Relaxed structures from a DFT study of an adlayer of atomic Mo on Si-terminated Mo5Si3(110)

They can include metastable forms and reference structures, such as a clean host or a free molecule. Learned potentials proposed many of the starting structures, and made any amorphous part.

A slab (31 Mo and 24 Si atoms), relaxed in rev-vdW-DF2 with the first 21 atoms held:
55
Lattice="10.0396 0 0 -0.743 10.012 0 0 0 22.5" pbc="T T F"
Si 9.141 0.834 6
Si 7.344 2.503 6
Si 5.547 4.172 6
Si 3.75 5.84 6
Si 1.953 7.509 6
Si 0.156 9.178 6
Mo 6.842 0.161 7.01
Mo 1.4 1.508 7.01
Mo 3.248 3.498 7.01
Mo 7.846 4.845 7.01
Mo -0.346 6.835 7.01
Mo 4.251 8.183 7.01
Si 4.121 0.834 7.129
Si 0.527 4.172 7.129
Si 6.973 7.509 7.129
Mo 8.93 2.409 8.058
Mo 5.758 2.597 8.058
Mo 5.335 5.746 8.058
Mo 2.164 5.935 8.058
Mo 1.741 9.083 8.058
Mo 8.61 9.272 8.058
Mo 5.01 0.011 9.43
Si 0.768 0.833 9.377
Si 7.457 0.844 9.398
Mo 3.235 1.659 9.431
Mo 1.402 3.35 9.429
Si 3.884 4.161 9.398
Si 7.217 4.169 9.372
Mo -0.356 4.986 9.43
Mo 7.85 6.688 9.43
Si 0.265 7.494 9.371
Si 3.626 7.502 9.377
Mo 6.089 8.321 9.429
Mo 5.763 2.603 10.736
Mo 2.156 5.904 10.721
Mo 1.712 9.052 10.713
Mo 8.58 9.262 10.722
Mo 8.961 2.417 10.756
Mo 5.341 5.778 10.756
Mo 1.405 1.533 11.736
Mo 7.868 4.87 11.71
Mo -0.337 6.846 11.746
Mo 4.277 8.19 11.736
Mo 6.816 0.123 11.767
Si 4.045 0.751 11.75
Mo 3.215 3.47 11.768
Si 0.526 4.183 11.849
Si 6.984 7.507 11.848
Si 9.133 0.801 12.773
Si 7.429 2.561 12.841
Si 5.6 4.262 12.842
Si 3.717 5.83 12.773
Si 1.957 7.504 12.761
Si 0.15 9.181 12.762
Mo 5.17 1.966 13.431

A slab (31 Mo and 24 Si atoms), relaxed in rev-vdW-DF2 with the first 21 atoms held:
55
Lattice="10.0396 0 0 -0.743 10.012 0 0 0 22.5" pbc="T T F"
Si 9.141 0.834 6
Si 7.344 2.503 6
Si 5.547 4.172 6
Si 3.75 5.84 6
Si 1.953 7.509 6
Si 0.156 9.178 6
Mo 6.842 0.161 7.01
Mo 1.4 1.508 7.01
Mo 3.248 3.498 7.01
Mo 7.846 4.845 7.01
Mo -0.346 6.835 7.01
Mo 4.251 8.183 7.01
Si 4.121 0.834 7.129
Si 0.527 4.172 7.129
Si 6.973 7.509 7.129
Mo 8.93 2.409 8.058
Mo 5.758 2.597 8.058
Mo 5.335 5.746 8.058
Mo 2.164 5.935 8.058
Mo 1.741 9.083 8.058
Mo 8.61 9.272 8.058
Si 0.779 0.84 9.378
Si 7.463 0.825 9.383
Mo 3.245 1.648 9.434
Mo 1.412 3.35 9.425
Si 3.869 4.167 9.378
Si 7.231 4.16 9.375
Mo -0.354 4.989 9.425
Si 0.292 7.499 9.375
Si 3.635 7.515 9.383
Mo 5.011 0.008 9.476
Mo 7.859 6.686 9.45
Mo 6.102 8.317 9.49
Mo 8.937 2.413 10.715
Mo 5.746 2.595 10.737
Mo 5.344 5.758 10.698
Mo 2.161 5.928 10.716
Mo 1.742 9.096 10.737
Mo 8.598 9.262 10.698
Mo 1.418 1.523 11.732
Mo 3.234 3.479 11.732
Mo 7.867 4.853 11.73
Mo -0.352 6.813 11.73
Mo 6.9 0.215 11.847
Si 4.108 0.847 11.838
Si 0.534 4.165 11.829
Mo 4.201 8.121 11.847
Si 7.015 7.47 11.964
Si 5.558 4.202 12.728
Si 0.126 9.165 12.728
Si 9.19 0.832 12.777
Si 7.361 2.561 12.783
Si 3.756 5.792 12.777
Si 1.896 7.488 12.783
Mo 5.622 8.763 13.602

A slab (34 Mo and 24 Si atoms), relaxed in rev-vdW-DF2 with the first 21 atoms held:
58
Lattice="10.0396 0 0 -0.743 10.012 0 0 0 22.5" pbc="T T F"
Si 9.141 0.834 6
Si 7.344 2.503 6
Si 5.547 4.172 6
Si 3.75 5.84 6
Si 1.953 7.509 6
Si 0.156 9.178 6
Mo 6.842 0.161 7.01
Mo 1.4 1.508 7.01
Mo 3.248 3.498 7.01
Mo 7.846 4.845 7.01
Mo -0.346 6.835 7.01
Mo 4.251 8.183 7.01
Si 4.121 0.834 7.129
Si 0.527 4.172 7.129
Si 6.973 7.509 7.129
Mo 8.93 2.409 8.058
Mo 5.758 2.597 8.058
Mo 5.335 5.746 8.058
Mo 2.164 5.935 8.058
Mo 1.741 9.083 8.058
Mo 8.61 9.272 8.058
Si 3.62 7.489 9.333
Mo 5.006 0.016 9.383
Si 0.769 0.836 9.397
Si 7.462 0.839 9.402
Mo 3.218 1.687 9.388
Si 3.878 4.186 9.389
Si 7.224 4.186 9.373
Mo -0.356 4.996 9.449
Mo 7.86 6.701 9.427
Si 0.286 7.497 9.376
Mo 6.092 8.332 9.427
Mo 1.406 3.373 9.452
Mo 1.71 9.054 10.733
Mo 8.94 2.401 10.779
Mo 5.837 2.626 10.757
Mo 5.338 5.772 10.76
Mo 2.186 5.938 10.806
Mo 8.565 9.284 10.78
Si 4.11 0.888 11.601
Mo 7.842 4.91 11.731
Mo -0.359 6.864 11.736
Mo 4.246 8.18 11.666
Mo 1.438 1.573 11.761
Mo 3.218 3.538 11.755
Mo 6.81 0.088 11.872
Si 0.517 4.201 11.866
Si 6.985 7.501 11.851
Si 0.156 9.193 12.845
Si 9.18 0.877 12.889
Si 7.436 2.658 12.879
Si 5.548 4.213 12.882
Si 3.807 5.931 12.949
Si 1.882 7.467 12.91
Mo 5.152 1.784 13.61
Mo 2.579 9.788 13.597
Mo 4.563 8.509 14.03
Mo 7.058 0.489 14.293

A slab (34 Mo and 24 Si atoms), relaxed in rev-vdW-DF2 with the first 21 atoms held:
58
Lattice="10.0396 0 0 -0.743 10.012 0 0 0 22.5" pbc="T T F"
Si 9.141 0.834 6
Si 7.344 2.503 6
Si 5.547 4.172 6
Si 3.75 5.84 6
Si 1.953 7.509 6
Si 0.156 9.178 6
Mo 6.842 0.161 7.01
Mo 1.4 1.508 7.01
Mo 3.248 3.498 7.01
Mo 7.846 4.845 7.01
Mo -0.346 6.835 7.01
Mo 4.251 8.183 7.01
Si 4.121 0.834 7.129
Si 0.527 4.172 7.129
Si 6.973 7.509 7.129
Mo 8.93 2.409 8.058
Mo 5.758 2.597 8.058
Mo 5.335 5.746 8.058
Mo 2.164 5.935 8.058
Mo 1.741 9.083 8.058
Mo 8.61 9.272 8.058
Si 0.778 0.838 9.371
Si 7.459 0.839 9.372
Mo 3.234 1.658 9.435
Mo 1.415 3.348 9.435
Si 3.87 4.168 9.37
Si 7.229 4.167 9.372
Mo 7.865 6.681 9.421
Si 0.286 7.5 9.372
Si 3.62 7.518 9.373
Mo 6.081 8.337 9.421
Mo 4.995 0.023 9.465
Mo -0.347 4.983 9.465
Mo 8.918 2.412 10.747
Mo 5.77 2.594 10.746
Mo 5.308 5.717 10.736
Mo 2.16 5.946 10.747
Mo 1.746 9.072 10.746
Mo 8.637 9.3 10.736
Si 6.974 7.508 11.629
Mo 1.423 1.533 11.723
Mo 3.225 3.473 11.723
Mo 6.877 0.218 11.789
Mo 7.811 4.786 11.79
Mo -0.289 6.874 11.789
Mo 4.197 8.144 11.79
Si 4.122 0.834 11.874
Si 0.527 4.172 11.874
Si 9.223 0.903 12.889
Si 7.343 2.502 12.863
Si 5.464 4.104 12.888
Si 3.688 5.754 12.889
Si 1.954 7.51 12.864
Si 0.218 9.265 12.888
Mo 6.044 6.506 13.604
Mo 7.905 8.51 13.604
Mo 8.657 5.947 13.762
Mo 5.292 9.069 13.763

A slab (36 Mo and 24 Si atoms), relaxed in rev-vdW-DF2 with the first 21 atoms held:
60
Lattice="10.0396 0 0 -0.743 10.012 0 0 0 22.5" pbc="T T F"
Si 9.141 0.834 6
Si 7.344 2.503 6
Si 5.547 4.172 6
Si 3.75 5.84 6
Si 1.953 7.509 6
Si 0.156 9.178 6
Mo 6.842 0.161 7.01
Mo 1.4 1.508 7.01
Mo 3.248 3.498 7.01
Mo 7.846 4.845 7.01
Mo -0.346 6.835 7.01
Mo 4.251 8.183 7.01
Si 4.121 0.834 7.129
Si 0.527 4.172 7.129
Si 6.973 7.509 7.129
Mo 8.93 2.409 8.058
Mo 5.758 2.597 8.058
Mo 5.335 5.746 8.058
Mo 2.164 5.935 8.058
Mo 1.741 9.083 8.058
Mo 8.61 9.272 8.058
Mo 5.01 0.012 9.389
Si 0.792 0.838 9.388
Si 7.465 0.833 9.412
Mo 3.227 1.68 9.384
Si 3.86 4.177 9.38
Si 7.223 4.188 9.388
Mo -0.354 4.986 9.45
Mo 7.882 6.679 9.384
Si 0.285 7.496 9.379
Si 3.621 7.503 9.357
Mo 6.087 8.335 9.389
Mo 1.405 3.354 9.45
Mo 5.3 5.72 10.733
Mo 1.717 9.046 10.733
Mo 8.927 2.405 10.781
Mo 5.831 2.627 10.76
Mo 2.156 5.926 10.784
Mo 8.633 9.347 10.76
Si 4.121 0.873 11.595
Si 7.012 7.512 11.596
Mo 4.252 8.184 11.73
Mo 1.447 1.536 11.788
Mo 3.239 3.499 11.762
Mo 7.871 4.894 11.787
Mo -0.343 6.827 11.761
Mo 6.774 0.087 11.886
Si 0.53 4.175 11.866
Si 9.24 0.917 12.896
Si 7.419 2.609 12.896
Si 3.717 5.806 12.915
Si 1.921 7.475 12.915
Si 5.526 4.178 12.976
Si 0.162 9.157 12.976
Mo 5.101 1.77 13.621
Mo 6.044 6.593 13.598
Mo 7.832 8.554 13.621
Mo 2.531 9.854 13.597
Mo 4.636 8.597 14.153
Mo 7.109 0.449 14.374

A slab (36 Mo and 24 Si atoms), relaxed in rev-vdW-DF2 with the first 21 atoms held:
60
Lattice="10.0396 0 0 -0.743 10.012 0 0 0 22.5" pbc="T T F"
Si 9.141 0.834 6
Si 7.344 2.503 6
Si 5.547 4.172 6
Si 3.75 5.84 6
Si 1.953 7.509 6
Si 0.156 9.178 6
Mo 6.842 0.161 7.01
Mo 1.4 1.508 7.01
Mo 3.248 3.498 7.01
Mo 7.846 4.845 7.01
Mo -0.346 6.835 7.01
Mo 4.251 8.183 7.01
Si 4.121 0.834 7.129
Si 0.527 4.172 7.129
Si 6.973 7.509 7.129
Mo 8.93 2.409 8.058
Mo 5.758 2.597 8.058
Mo 5.335 5.746 8.058
Mo 2.164 5.935 8.058
Mo 1.741 9.083 8.058
Mo 8.61 9.272 8.058
Mo 5.006 0.013 9.415
Si 0.778 0.843 9.37
Si 7.463 0.836 9.407
Mo 3.216 1.675 9.383
Mo 1.404 3.357 9.444
Si 3.865 4.168 9.37
Si 7.233 4.185 9.369
Mo 7.863 6.682 9.424
Si 0.267 7.495 9.369
Si 3.624 7.513 9.407
Mo 6.079 8.339 9.383
Mo -0.353 4.989 9.486
Mo 5.797 2.651 10.729
Mo 5.286 5.701 10.743
Mo 1.691 9.04 10.73
Mo 8.651 9.324 10.743
Mo 8.94 2.424 10.764
Mo 2.149 5.923 10.764
Si 4.071 0.881 11.63
Si 6.954 7.526 11.614
Mo 1.433 1.532 11.743
Mo 3.227 3.464 11.743
Mo 6.82 0.156 11.837
Mo 7.771 4.842 11.811
Mo -0.348 6.91 11.812
Mo 4.254 8.204 11.836
Si 0.526 4.172 11.893
Si 9.247 0.934 12.876
Si 7.433 2.564 12.899
Si 3.658 5.727 12.876
Si 1.899 7.416 12.9
Si 5.497 4.12 13.028
Si 0.203 9.231 13.028
Mo 5.273 1.615 13.611
Mo 5.906 6.628 13.59
Mo 7.771 8.639 13.59
Mo 2.684 9.642 13.611
Mo 8.551 6.044 13.775
Mo 5.158 9.192 14.128

A slab (38 Mo and 24 Si atoms), relaxed in rev-vdW-DF2 with the first 21 atoms held:
62
Lattice="10.0396 0 0 -0.743 10.012 0 0 0 22.5" pbc="T T F"
Si 9.141 0.834 6
Si 7.344 2.503 6
Si 5.547 4.172 6
Si 3.75 5.84 6
Si 1.953 7.509 6
Si 0.156 9.178 6
Mo 6.842 0.161 7.01
Mo 1.4 1.508 7.01
Mo 3.248 3.498 7.01
Mo 7.846 4.845 7.01
Mo -0.346 6.835 7.01
Mo 4.251 8.183 7.01
Si 4.121 0.834 7.129
Si 0.527 4.172 7.129
Si 6.973 7.509 7.129
Mo 8.93 2.409 8.058
Mo 5.758 2.597 8.058
Mo 5.335 5.746 8.058
Mo 2.164 5.935 8.058
Mo 1.741 9.083 8.058
Mo 8.61 9.272 8.058
Mo 5.026 0.013 9.418
Si 0.758 0.816 9.371
Si 7.476 0.826 9.361
Mo 3.225 1.652 9.394
Mo 1.409 3.338 9.393
Si 3.866 4.163 9.393
Si 7.236 4.186 9.383
Mo -0.359 5.014 9.419
Si 0.271 7.517 9.361
Si 3.638 7.527 9.382
Mo 7.859 6.7 9.48
Mo 6.1 8.333 9.48
Mo 5.323 5.733 10.74
Mo 8.883 2.373 10.762
Mo 5.793 2.651 10.761
Mo 2.215 5.974 10.761
Mo 1.709 9.034 10.763
Mo 8.621 9.284 10.814
Si 4.097 0.843 11.62
Si 0.539 4.146 11.619
Mo 1.372 1.477 11.73
Mo 6.887 0.215 11.776
Mo 3.276 3.527 11.819
Mo 7.841 4.836 11.825
Mo -0.295 6.884 11.776
Mo 4.242 8.177 11.824
Si 6.962 7.498 11.932
Si 5.646 4.315 12.924
Si 3.885 5.95 12.923
Si 9.125 0.814 12.966
Si 7.326 2.489 13.002
Si 1.94 7.491 13.004
Si 0.136 9.16 12.966
Mo 4.93 1.952 13.599
Mo 1.583 5.061 13.599
Mo 9.634 3.233 13.658
Mo 2.509 9.848 13.659
Mo 8.944 5.777 13.794
Mo 5.098 9.346 13.794
Mo 2.179 2.347 13.973
Mo 3.797 4.092 14.655

A slab (38 Mo and 24 Si atoms), relaxed in rev-vdW-DF2 with the first 21 atoms held:
62
Lattice="10.0396 0 0 -0.743 10.012 0 0 0 22.5" pbc="T T F"
Si 9.141 0.834 6
Si 7.344 2.503 6
Si 5.547 4.172 6
Si 3.75 5.84 6
Si 1.953 7.509 6
Si 0.156 9.178 6
Mo 6.842 0.161 7.01
Mo 1.4 1.508 7.01
Mo 3.248 3.498 7.01
Mo 7.846 4.845 7.01
Mo -0.346 6.835 7.01
Mo 4.251 8.183 7.01
Si 4.121 0.834 7.129
Si 0.527 4.172 7.129
Si 6.973 7.509 7.129
Mo 8.93 2.409 8.058
Mo 5.758 2.597 8.058
Mo 5.335 5.746 8.058
Mo 2.164 5.935 8.058
Mo 1.741 9.083 8.058
Mo 8.61 9.272 8.058
Si 0.798 0.837 9.391
Si 7.445 0.832 9.392
Mo 3.241 1.682 9.4
Si 3.869 4.193 9.363
Si 7.212 4.188 9.378
Mo -0.363 4.992 9.444
Mo 7.862 6.688 9.444
Si 0.288 7.493 9.378
Si 3.631 7.487 9.363
Mo 4.259 9.999 9.399
Mo 1.404 3.359 9.468
Mo 6.096 8.322 9.468
Mo 8.911 2.402 10.713
Mo 8.627 9.278 10.712
Mo 5.807 2.624 10.757
Mo 5.322 5.715 10.778
Mo 2.178 5.966 10.778
Mo 1.693 9.056 10.756
Si 4.122 0.833 11.622
Mo 3.309 3.564 11.742
Mo 4.191 8.116 11.743
Mo 6.814 0.179 11.827
Mo 1.428 1.489 11.826
Mo 7.865 4.888 11.767
Mo -0.365 6.792 11.767
Si 0.602 4.241 11.865
Si 6.898 7.439 11.865
Si 9.141 0.834 12.683
Si 7.375 2.647 12.898
Si 3.75 5.84 12.899
Si 0.125 9.033 12.896
Si 5.551 4.204 12.956
Si 1.95 7.477 12.956
Mo 5.128 1.745 13.639
Mo 2.368 9.937 13.639
Mo 9.709 2.934 13.719
Mo 7.832 8.746 13.719
Mo 2.35 2.576 13.923
Mo 5.149 9.109 13.925
Mo 0.754 0.828 14.635
Mo 7.488 0.838 14.634

A slab (38 Mo and 24 Si atoms), relaxed in rev-vdW-DF2 with the first 21 atoms held:
62
Lattice="10.0396 0 0 -0.743 10.012 0 0 0 22.5" pbc="T T F"
Si 9.141 0.834 6
Si 7.344 2.503 6
Si 5.547 4.172 6
Si 3.75 5.84 6
Si 1.953 7.509 6
Si 0.156 9.178 6
Mo 6.842 0.161 7.01
Mo 1.4 1.508 7.01
Mo 3.248 3.498 7.01
Mo 7.846 4.845 7.01
Mo -0.346 6.835 7.01
Mo 4.251 8.183 7.01
Si 4.121 0.834 7.129
Si 0.527 4.172 7.129
Si 6.973 7.509 7.129
Mo 8.93 2.409 8.058
Mo 5.758 2.597 8.058
Mo 5.335 5.746 8.058
Mo 2.164 5.935 8.058
Mo 1.741 9.083 8.058
Mo 8.61 9.272 8.058
Mo 5.008 0.011 9.4
Si 0.797 0.837 9.378
Si 7.451 0.827 9.409
Mo 3.228 1.683 9.387
Si 3.869 4.173 9.394
Si 7.215 4.18 9.357
Mo 7.881 6.677 9.41
Si 0.283 7.5 9.377
Si 3.622 7.504 9.354
Mo 6.088 8.336 9.401
Mo 1.414 3.356 9.453
Mo -0.355 4.99 9.469
Mo 1.727 9.047 10.748
Mo 8.906 2.355 10.773
Mo 5.832 2.638 10.776
Mo 5.294 5.725 10.751
Mo 2.182 5.952 10.776
Mo 8.655 9.34 10.763
Si 4.139 0.879 11.603
Si 6.998 7.528 11.606
Mo 7.822 4.811 11.748
Mo 4.261 8.181 11.739
Mo 1.464 1.545 11.78
Mo 3.224 3.502 11.803
Si 0.462 4.098 11.814
Mo -0.297 6.917 11.81
Mo 6.818 0.101 11.914
Si 9.242 0.911 12.912
Si 7.447 2.61 12.957
Si 5.534 4.182 12.966
Si 3.774 5.853 12.991
Si 2.013 7.586 13.006
Si 0.218 9.256 12.985
Mo 5.133 1.791 13.63
Mo 1.382 5.329 13.641
Mo 7.915 8.487 13.639
Mo 6.191 6.548 13.664
Mo 2.583 9.931 13.65
Mo 8.923 5.703 13.804
Mo 4.684 8.573 14.138
Mo 7.129 0.452 14.399

A slab (40 Mo and 24 Si atoms), relaxed in rev-vdW-DF2 with the first 21 atoms held:
64
Lattice="10.0396 0 0 -0.743 10.012 0 0 0 22.5" pbc="T T F"
Si 9.141 0.834 6
Si 7.344 2.503 6
Si 5.547 4.172 6
Si 3.75 5.84 6
Si 1.953 7.509 6
Si 0.156 9.178 6
Mo 6.842 0.161 7.01
Mo 1.4 1.508 7.01
Mo 3.248 3.498 7.01
Mo 7.846 4.845 7.01
Mo -0.346 6.835 7.01
Mo 4.251 8.183 7.01
Si 4.121 0.834 7.129
Si 0.527 4.172 7.129
Si 6.973 7.509 7.129
Mo 8.93 2.409 8.058
Mo 5.758 2.597 8.058
Mo 5.335 5.746 8.058
Mo 2.164 5.935 8.058
Mo 1.741 9.083 8.058
Mo 8.61 9.272 8.058
Si 0.772 0.832 9.345
Mo 5.03 0.006 9.415
Si 7.469 0.835 9.379
Mo 3.227 1.657 9.408
Mo 1.413 3.342 9.408
Si 3.852 4.149 9.405
Si 7.241 4.178 9.388
Mo -0.367 5.018 9.415
Mo 7.864 6.692 9.438
Si 0.279 7.511 9.379
Si 3.63 7.531 9.388
Mo 6.091 8.338 9.438
Mo 5.283 5.691 10.737
Mo 8.91 2.373 10.762
Mo 5.787 2.67 10.761
Mo 2.232 5.971 10.762
Mo 1.705 9.062 10.763
Mo 8.651 9.319 10.771
Si 4.15 0.848 11.617
Si 0.537 4.202 11.617
Mo 1.39 1.499 11.735
Si 6.971 7.508 11.675
Mo 6.915 0.213 11.815
Mo 7.837 4.846 11.836
Mo -0.301 6.913 11.815
Mo 4.251 8.175 11.836
Mo 3.199 3.447 11.923
Si 5.584 4.18 12.912
Si 3.755 5.88 12.913
Si 9.205 0.9 13.022
Si 7.361 2.5 12.978
Si 1.946 7.528 12.979
Si 0.214 9.248 13.022
Mo 4.996 1.828 13.676
Mo 9.665 3.318 13.688
Mo 1.452 5.119 13.676
Mo 6.05 6.516 13.665
Mo 7.919 8.533 13.662
Mo 2.59 9.887 13.687
Mo 8.718 5.976 13.902
Mo 5.311 9.138 13.902
Mo 1.794 1.935 14.131
Mo 3.515 3.787 14.451

A slab (40 Mo and 24 Si atoms), relaxed in rev-vdW-DF2 with the first 21 atoms held:
64
Lattice="10.0396 0 0 -0.743 10.012 0 0 0 22.5" pbc="T T F"
Si 9.141 0.834 6
Si 7.344 2.503 6
Si 5.547 4.172 6
Si 3.75 5.84 6
Si 1.953 7.509 6
Si 0.156 9.178 6
Mo 6.842 0.161 7.01
Mo 1.4 1.508 7.01
Mo 3.248 3.498 7.01
Mo 7.846 4.845 7.01
Mo -0.346 6.835 7.01
Mo 4.251 8.183 7.01
Si 4.121 0.834 7.129
Si 0.527 4.172 7.129
Si 6.973 7.509 7.129
Mo 8.93 2.409 8.058
Mo 5.758 2.597 8.058
Mo 5.335 5.746 8.058
Mo 2.164 5.935 8.058
Mo 1.741 9.083 8.058
Mo 8.61 9.272 8.058
Mo 5.019 0.009 9.423
Si 0.764 0.823 9.354
Si 7.473 0.831 9.372
Mo 3.217 1.647 9.406
Mo 1.405 3.33 9.406
Si 3.846 4.142 9.387
Si 7.242 4.182 9.404
Mo -0.362 5.006 9.423
Mo 7.872 6.694 9.427
Si 0.276 7.514 9.372
Si 3.635 7.532 9.404
Mo 6.093 8.346 9.427
Mo 5.792 2.629 10.744
Mo 5.276 5.681 10.699
Mo 2.193 5.971 10.745
Mo 8.886 2.365 10.774
Mo 1.701 9.037 10.774
Mo 8.656 9.322 10.802
Si 4.102 0.837 11.631
Si 0.531 4.152 11.631
Si 6.959 7.494 11.643
Mo 1.354 1.459 11.732
Mo 6.92 0.184 11.802
Mo 3.243 3.493 11.84
Mo -0.329 6.915 11.803
Mo 7.847 4.849 11.879
Mo 4.255 8.184 11.878
Si 5.585 4.193 12.87
Si 3.769 5.88 12.87
Si 7.309 2.462 12.974
Si 1.914 7.472 12.974
Si 9.199 0.907 13.067
Si 0.224 9.242 13.067
Mo 4.938 1.898 13.646
Mo 1.528 5.064 13.646
Mo 6.056 6.52 13.641
Mo 7.887 8.495 13.65
Mo 9.523 3.4 13.698
Mo 2.686 9.748 13.699
Mo 2.223 2.394 13.966
Mo 8.801 5.924 13.954
Mo 5.255 9.215 13.954
Mo 3.814 4.107 14.66

A slab (40 Mo and 24 Si atoms), relaxed in rev-vdW-DF2 with the first 21 atoms held:
64
Lattice="10.0396 0 0 -0.743 10.012 0 0 0 22.5" pbc="T T F"
Si 9.141 0.834 6
Si 7.344 2.503 6
Si 5.547 4.172 6
Si 3.75 5.84 6
Si 1.953 7.509 6
Si 0.156 9.178 6
Mo 6.842 0.161 7.01
Mo 1.4 1.508 7.01
Mo 3.248 3.498 7.01
Mo 7.846 4.845 7.01
Mo -0.346 6.835 7.01
Mo 4.251 8.183 7.01
Si 4.121 0.834 7.129
Si 0.527 4.172 7.129
Si 6.973 7.509 7.129
Mo 8.93 2.409 8.058
Mo 5.758 2.597 8.058
Mo 5.335 5.746 8.058
Mo 2.164 5.935 8.058
Mo 1.741 9.083 8.058
Mo 8.61 9.272 8.058
Mo 5.015 0.005 9.429
Si 0.769 0.825 9.362
Si 7.481 0.825 9.356
Mo 3.224 1.644 9.419
Mo 1.405 3.33 9.397
Si 3.857 4.164 9.404
Si 7.249 4.172 9.401
Mo -0.363 5.015 9.4
Si 0.277 7.527 9.358
Si 3.626 7.529 9.375
Mo 7.855 6.693 9.47
Mo 6.094 8.328 9.479
Mo 5.796 2.643 10.733
Mo 5.327 5.752 10.73
Mo 2.207 5.979 10.747
Mo 8.883 2.371 10.787
Mo 1.708 9.026 10.814
Mo 8.65 9.306 10.79
Si 0.525 4.164 11.626
Si 4.123 0.825 11.663
Mo 1.356 1.438 11.744
Mo -0.299 6.881 11.735
Mo 6.925 0.172 11.756
Mo 3.204 3.479 11.832
Mo 4.201 8.16 11.816
Mo 7.853 4.86 11.864
Si 7.072 7.61 11.918
Si 5.548 4.173 12.733
Si 3.721 5.88 12.879
Si 9.155 0.809 13.016
Si 7.293 2.384 12.95
Si 0.109 9.132 13.011
Si 1.865 7.442 13.057
Mo 4.912 1.949 13.684
Mo 9.521 3.273 13.658
Mo 1.532 4.972 13.684
Mo 5.983 6.398 13.716
Mo 2.504 9.829 13.699
Mo 5.272 9.129 13.764
Mo 2.174 2.36 13.972
Mo 8.683 5.956 13.971
Mo 3.932 4.117 14.663
Mo 7.181 4.227 14.671

A slab (42 Mo and 24 Si atoms), relaxed in rev-vdW-DF2 with the first 21 atoms held:
66
Lattice="10.0396 0 0 -0.743 10.012 0 0 0 22.5" pbc="T T F"
Si 9.141 0.834 6
Si 7.344 2.503 6
Si 5.547 4.172 6
Si 3.75 5.84 6
Si 1.953 7.509 6
Si 0.156 9.178 6
Mo 6.842 0.161 7.01
Mo 1.4 1.508 7.01
Mo 3.248 3.498 7.01
Mo 7.846 4.845 7.01
Mo -0.346 6.835 7.01
Mo 4.251 8.183 7.01
Si 4.121 0.834 7.129
Si 0.527 4.172 7.129
Si 6.973 7.509 7.129
Mo 8.93 2.409 8.058
Mo 5.758 2.597 8.058
Mo 5.335 5.746 8.058
Mo 2.164 5.935 8.058
Mo 1.741 9.083 8.058
Mo 8.61 9.272 8.058
Mo 5.015 0.02 9.419
Si 0.761 0.823 9.366
Si 7.489 0.835 9.376
Mo 3.213 1.644 9.42
Mo 1.398 3.329 9.421
Si 3.848 4.148 9.411
Si 7.253 4.173 9.393
Mo -0.354 5.006 9.418
Mo 7.875 6.693 9.412
Si 0.275 7.534 9.376
Si 3.621 7.545 9.393
Mo 6.089 8.351 9.411
Mo 5.806 2.634 10.742
Mo 5.31 5.727 10.71
Mo 2.188 5.992 10.742
Mo 8.889 2.378 10.819
Mo 1.706 9.048 10.819
Mo 8.656 9.33 10.826
Si 6.97 7.513 11.638
Si 4.139 0.839 11.685
Si 0.522 4.196 11.685
Mo 6.905 0.17 11.771
Mo 1.341 1.453 11.762
Mo 7.865 4.829 11.844
Mo -0.35 6.907 11.771
Mo 4.225 8.208 11.845
Mo 3.18 3.433 11.876
Si 5.564 4.192 12.712
Si 3.761 5.866 12.712
Si 7.261 2.395 13.001
Si 1.842 7.425 13.002
Si 9.151 0.851 13.093
Si 0.163 9.196 13.092
Mo 4.817 2.07 13.739
Mo 9.541 3.302 13.714
Mo 1.699 4.963 13.739
Mo 6.018 6.489 13.707
Mo 7.812 8.421 13.715
Mo 2.579 9.767 13.714
Mo 2.187 2.363 14.048
Mo 8.895 5.882 14.005
Mo 5.201 9.314 14.006
Mo 7.122 4.295 14.673
Mo 4.044 4.362 14.697
Mo 3.748 7.429 14.673

A slab (42 Mo and 24 Si atoms), relaxed in rev-vdW-DF2 with the first 21 atoms held:
66
Lattice="10.0396 0 0 -0.743 10.012 0 0 0 22.5" pbc="T T F"
Si 9.141 0.834 6
Si 7.344 2.503 6
Si 5.547 4.172 6
Si 3.75 5.84 6
Si 1.953 7.509 6
Si 0.156 9.178 6
Mo 6.842 0.161 7.01
Mo 1.4 1.508 7.01
Mo 3.248 3.498 7.01
Mo 7.846 4.845 7.01
Mo -0.346 6.835 7.01
Mo 4.251 8.183 7.01
Si 4.121 0.834 7.129
Si 0.527 4.172 7.129
Si 6.973 7.509 7.129
Mo 8.93 2.409 8.058
Mo 5.758 2.597 8.058
Mo 5.335 5.746 8.058
Mo 2.164 5.935 8.058
Mo 1.741 9.083 8.058
Mo 8.61 9.272 8.058
Si 0.777 0.811 9.377
Si 7.472 0.8 9.393
Mo 3.217 1.652 9.411
Mo 1.407 3.339 9.418
Si 3.84 4.173 9.393
Si 7.244 4.197 9.411
Mo -0.346 5.016 9.421
Mo 7.879 6.7 9.42
Si 0.291 7.521 9.367
Si 3.602 7.51 9.377
Mo 6.077 8.325 9.418
Mo 4.261 10.005 9.411
Mo 8.902 2.356 10.742
Mo 5.78 2.621 10.711
Mo 5.284 5.715 10.743
Mo 2.2 5.967 10.819
Mo 1.69 9.028 10.825
Mo 8.639 9.31 10.819
Si 4.12 0.833 11.636
Si 0.528 4.15 11.685
Si 6.952 7.508 11.685
Mo 6.864 0.138 11.845
Mo 1.401 1.442 11.772
Mo 3.224 3.517 11.846
Mo -0.292 6.894 11.763
Mo 4.185 8.178 11.772
Mo 7.911 4.915 11.878
Si 7.33 2.481 12.711
Si 5.526 4.155 12.711
Si 9.247 0.921 13.001
Si 3.829 5.952 13.002
Si 1.94 7.498 13.091
Si 0.146 9.164 13.092
Mo 5.072 1.858 13.708
Mo 9.389 3.385 13.741
Mo 1.547 5.047 13.715
Mo 6.276 6.277 13.741
Mo 7.77 8.59 13.715
Mo 2.537 9.941 13.714
Mo 2.195 2.469 14.009
Mo 5.151 9.046 14.009
Mo 8.903 5.983 14.052
Mo 7.341 0.921 14.674
Mo 7.044 3.982 14.697
Mo 3.971 4.05 14.673
